Relaxed surfaces of Fe2O3 (R-3c)

Miller indices refer to the conventional cell with roughly a = 5.0 Å, c = 13.8 Å. A slab's termination, or an adsorbate's site, needn't be the most stable one. Unless it was free, the lattice is the bulk crystal's, which may come from another functional.

A (01-12) slab with OH added as an adsorbate (Fe8HO13, net moment 3 μB), relaxed in r2SCAN+U with the first 6 atoms held:
22
Lattice="5.0481 0 0 0 5.4413 0 0 0 20.0875" pbc="T T F"
O 3.334 1.184 5.885
O 4.241 3.905 5.883
Fe 4.876 2.145 6.295
Fe 2.699 4.863 6.295
O 0.991 0.611 6.844
O 1.534 3.33 6.844
Fe 2.454 1.82 7.649
Fe 0.071 4.551 7.675
O 4.248 2.527 8.136
O 3.319 5.242 8.137
O 1.765 1.735 9.448
O 0.781 4.429 9.481
Fe 5.007 2.417 9.898
Fe 2.56 5.11 9.916
O 4.101 0.866 10.703
O 3.558 3.639 10.761
Fe 2.376 2.09 11.301
Fe 0.096 4.793 11.372
O 1.673 0.293 11.623
O 0.834 3.105 11.65
H 3.59 5.012 12.981
O 4.561 5.004 13.028

A (01-12) slab with OH added as an adsorbate (Fe8HO13, net moment 1 μB), relaxed in r2SCAN+U with the first 6 atoms held:
22
Lattice="5.0481 0 0 0 5.4413 0 0 0 20.0875" pbc="T T F"
O 3.334 1.184 5.885
O 4.241 3.905 5.883
Fe 4.876 2.145 6.295
Fe 2.699 4.863 6.295
O 0.991 0.611 6.844
O 1.534 3.33 6.844
Fe 2.452 1.823 7.656
Fe 0.077 4.548 7.681
O 4.249 2.534 8.127
O 3.328 5.244 8.133
O 1.733 1.708 9.433
O 0.786 4.442 9.523
Fe 4.995 2.427 9.905
Fe 2.601 5.111 9.911
O 4.093 0.869 10.665
O 3.509 3.588 10.676
Fe 2.376 2.09 11.276
Fe 0.134 4.82 11.425
O 1.788 0.303 11.671
O 0.812 3.036 11.673
H 3.456 5.19 12.861
O 4.401 5.001 13.026

A (01-12) slab with OH added as an adsorbate (Fe8HO13, net moment 1 μB), relaxed in r2SCAN+U with the first 6 atoms held:
22
Lattice="5.0481 0 0 0 5.4413 0 0 0 20.0875" pbc="T T F"
O 3.334 1.184 5.885
O 4.241 3.905 5.883
Fe 4.876 2.145 6.295
Fe 2.699 4.863 6.295
O 0.991 0.611 6.844
O 1.534 3.33 6.844
Fe 2.457 1.823 7.647
Fe 0.071 4.556 7.674
O 4.249 2.531 8.133
O 3.313 5.234 8.151
O 1.722 1.69 9.414
O 0.745 4.424 9.489
Fe 5.046 2.509 9.896
Fe 2.514 5.105 9.906
O 4.028 1.014 10.716
O 3.483 3.583 10.751
Fe 2.455 2.074 11.263
Fe 0.075 4.928 11.64
O 1.799 0.407 11.679
O 0.991 2.998 11.653
O 4.393 4.992 13.287
H 3.437 5.068 13.378

A (01-12) slab with O added as an adsorbate (Fe8O13), relaxed in r2SCAN+U with the first 6 atoms held:
21
Lattice="5.0481 0 0 0 5.4413 0 0 0 20.0875" pbc="T T F"
O 3.334 1.184 5.885
O 4.241 3.905 5.883
Fe 4.876 2.145 6.295
Fe 2.699 4.863 6.295
O 0.991 0.611 6.844
O 1.534 3.33 6.844
Fe 2.438 1.819 7.684
Fe 0.082 4.551 7.664
O 4.24 2.522 8.12
O 3.336 5.257 8.141
O 1.729 1.738 9.479
O 0.814 4.376 9.479
Fe 5.009 2.438 9.85
Fe 2.597 5.126 9.929
O 4.091 0.951 10.736
O 3.593 3.637 10.676
Fe 0.137 4.893 11.319
Fe 2.503 2.06 11.408
O 1.748 0.288 11.647
O 0.604 3.102 12.005
O 1.76 2.969 12.851

A (01-12) slab with O added as an adsorbate (Fe8O13, net moment 2 μB), relaxed in r2SCAN+U with the first 6 atoms held:
21
Lattice="5.0481 0 0 0 5.4413 0 0 0 20.0875" pbc="T T F"
O 3.334 1.184 5.885
O 4.241 3.905 5.883
Fe 4.876 2.145 6.295
Fe 2.699 4.863 6.295
O 0.991 0.611 6.844
O 1.534 3.33 6.844
Fe 2.458 1.825 7.658
Fe 0.07 4.559 7.672
O 3.324 5.248 8.14
O 4.255 2.559 8.158
O 1.671 1.672 9.362
O 0.745 4.395 9.507
Fe 0.024 2.506 9.895
Fe 2.549 5.139 9.924
O 4.065 1.011 10.676
O 3.479 3.602 10.731
Fe 2.489 2.081 11.285
Fe 0.095 4.928 11.526
O 1.796 0.42 11.614
O 0.891 3.001 11.589
O 4.65 5.051 13.057

A (01-12) slab with O added as an adsorbate (Fe8O13, net moment 2 μB), relaxed in r2SCAN+U with the first 6 atoms held:
21
Lattice="5.0481 0 0 0 5.4413 0 0 0 20.0875" pbc="T T F"
O 3.334 1.184 5.885
O 4.241 3.905 5.883
Fe 4.876 2.145 6.295
Fe 2.699 4.863 6.295
O 0.991 0.611 6.844
O 1.534 3.33 6.844
Fe 2.453 1.822 7.657
Fe 0.079 4.547 7.676
O 4.251 2.532 8.129
O 3.329 5.242 8.132
O 1.735 1.72 9.43
O 0.778 4.448 9.525
Fe 4.999 2.413 9.905
Fe 2.61 5.104 9.913
O 4.073 0.875 10.672
O 3.522 3.588 10.688
Fe 2.387 2.082 11.287
Fe 0.151 4.81 11.401
O 1.763 0.293 11.639
O 0.823 3.024 11.67
O 4.518 5.062 12.987

A (01-12) slab with O added as an adsorbate (Fe8O13), relaxed in r2SCAN+U with the first 6 atoms held:
21
Lattice="5.0481 0 0 0 5.4413 0 0 0 20.0875" pbc="T T F"
O 3.334 1.184 5.885
O 4.241 3.905 5.883
Fe 4.876 2.145 6.295
Fe 2.699 4.863 6.295
O 0.991 0.611 6.844
O 1.534 3.33 6.844
Fe 2.458 1.823 7.646
Fe 0.072 4.554 7.677
O 4.252 2.533 8.132
O 3.317 5.232 8.147
O 1.727 1.7 9.405
O 0.736 4.432 9.518
Fe 5.046 2.485 9.893
Fe 2.537 5.096 9.91
O 4.02 0.988 10.694
O 3.497 3.572 10.756
Fe 2.449 2.059 11.277
Fe 0.088 4.902 11.534
O 1.79 0.389 11.634
O 0.977 2.964 11.652
O 4.621 5.06 13.047

A (01-12) slab with O added as an adsorbate (Fe8O13, net moment 2 μB), relaxed in r2SCAN+U with the first 6 atoms held:
21
Lattice="5.0481 0 0 0 5.4413 0 0 0 20.0875" pbc="T T F"
O 3.334 1.184 5.885
O 4.241 3.905 5.883
Fe 4.876 2.145 6.295
Fe 2.699 4.863 6.295
O 0.991 0.611 6.844
O 1.534 3.33 6.844
Fe 2.451 1.822 7.653
Fe 0.073 4.552 7.674
O 4.246 2.521 8.138
O 3.318 5.244 8.137
O 1.758 1.724 9.459
O 0.777 4.415 9.468
Fe 5.008 2.463 9.904
Fe 2.546 5.111 9.901
O 4.067 0.892 10.735
O 3.538 3.644 10.743
Fe 2.39 2.115 11.301
Fe 0.083 4.839 11.486
O 1.634 0.284 11.616
O 0.828 3.111 11.673
O 4.556 5.009 12.97

A (01-12) slab with O2H added as an adsorbate (Fe8HO14, net moment 1 μB), relaxed in r2SCAN+U with the first 6 atoms held:
23
Lattice="5.0481 0 0 0 5.4413 0 0 0 20.0875" pbc="T T F"
O 3.334 1.184 5.885
O 4.241 3.905 5.883
Fe 4.876 2.145 6.295
Fe 2.699 4.863 6.295
O 0.991 0.611 6.844
O 1.534 3.33 6.844
Fe 2.446 1.826 7.656
Fe 0.079 4.548 7.675
O 4.234 2.526 8.145
O 3.327 5.253 8.133
O 0.798 4.412 9.441
O 1.718 1.665 9.48
Fe 4.988 2.461 9.928
Fe 2.519 5.159 9.861
O 3.483 3.686 10.733
O 4.02 0.958 10.767
Fe 2.391 2.17 11.282
Fe 5.015 4.812 11.539
O 0.814 3.051 11.677
O 1.701 0.319 11.809
H 2.242 5.332 12.545
O 4.441 4.843 13.474
O 3.172 4.825 13.733

A (01-12) slab with O2H added as an adsorbate (Fe8HO14, net moment 3 μB), relaxed in r2SCAN+U with the first 6 atoms held:
23
Lattice="5.0481 0 0 0 5.4413 0 0 0 20.0875" pbc="T T F"
O 3.334 1.184 5.885
O 4.241 3.905 5.883
Fe 4.876 2.145 6.295
Fe 2.699 4.863 6.295
O 0.991 0.611 6.844
O 1.534 3.33 6.844
Fe 2.447 1.825 7.661
Fe 0.08 4.546 7.676
O 4.236 2.53 8.137
O 3.33 5.256 8.128
O 1.712 1.647 9.484
O 0.804 4.417 9.458
Fe 4.982 2.463 9.929
Fe 2.551 5.162 9.869
O 4.048 0.948 10.724
O 3.452 3.66 10.678
Fe 2.398 2.186 11.262
Fe 0.045 4.824 11.392
O 0.808 3.053 11.698
O 1.797 0.362 11.88
H 2.257 5.327 12.578
O 4.56 4.993 13.353
O 3.646 4.269 13.77

A (01-12) slab with O2H added as an adsorbate (Fe8HO14, net moment 1 μB), relaxed in r2SCAN+U with the first 6 atoms held:
23
Lattice="5.0481 0 0 0 5.4413 0 0 0 20.0875" pbc="T T F"
O 3.334 1.184 5.885
O 4.241 3.905 5.883
Fe 4.876 2.145 6.295
Fe 2.699 4.863 6.295
O 0.991 0.611 6.844
O 1.534 3.33 6.844
Fe 2.449 1.831 7.666
Fe 0.077 4.543 7.677
O 4.252 2.514 8.138
O 3.327 5.263 8.123
O 1.738 1.651 9.498
O 0.769 4.448 9.467
Fe 2.514 5.21 9.845
Fe 5.024 2.383 9.911
O 3.471 3.678 10.579
O 4.002 0.931 10.8
Fe 2.477 2.245 11.441
Fe 4.986 4.736 11.42
O 0.787 3.029 11.64
O 1.629 0.325 11.891
H 2.152 5.301 12.559
O 3.216 3.095 13.186
O 3.84 4.236 13.17

A (01-12) slab with O2H added as an adsorbate (Fe8HO14, net moment 3 μB), relaxed in r2SCAN+U with the first 6 atoms held:
23
Lattice="5.0481 0 0 0 5.4413 0 0 0 20.0875" pbc="T T F"
O 3.334 1.184 5.885
O 4.241 3.905 5.883
Fe 4.876 2.145 6.295
Fe 2.699 4.863 6.295
O 0.991 0.611 6.844
O 1.534 3.33 6.844
Fe 2.456 1.831 7.668
Fe 0.077 4.544 7.657
O 4.255 2.532 8.139
O 3.332 5.24 8.138
O 1.721 1.683 9.433
O 0.771 4.426 9.483
Fe 0.003 2.421 9.906
Fe 2.573 5.178 9.903
O 4.039 0.944 10.732
O 3.48 3.616 10.727
Fe 0.15 4.839 11.326
Fe 2.481 2.088 11.408
O 1.705 0.415 11.684
O 0.837 3.021 11.719
H 5.046 2.238 12.883
O 3.199 2.358 13.178
O 4.359 1.704 13.409

A (01-12) slab with O2H added as an adsorbate (Fe8HO14, net moment 3 μB), relaxed in r2SCAN+U with the first 6 atoms held:
23
Lattice="5.0481 0 0 0 5.4413 0 0 0 20.0875" pbc="T T F"
O 3.334 1.184 5.885
O 4.241 3.905 5.883
Fe 4.876 2.145 6.295
Fe 2.699 4.863 6.295
O 0.991 0.611 6.844
O 1.534 3.33 6.844
Fe 2.457 1.825 7.662
Fe 0.064 4.551 7.668
O 4.263 2.509 8.12
O 3.312 5.258 8.137
O 1.74 1.664 9.491
O 0.717 4.459 9.49
Fe 5.026 2.411 9.889
Fe 2.505 5.197 9.901
O 3.448 3.569 10.519
O 4.008 0.96 10.777
Fe 2.479 2.201 11.336
Fe 0.097 4.831 11.435
O 0.908 3.009 11.608
O 1.719 0.329 11.765
H 2.796 4.655 12.774
O 3.235 2.758 12.918
O 3.625 4.134 12.966
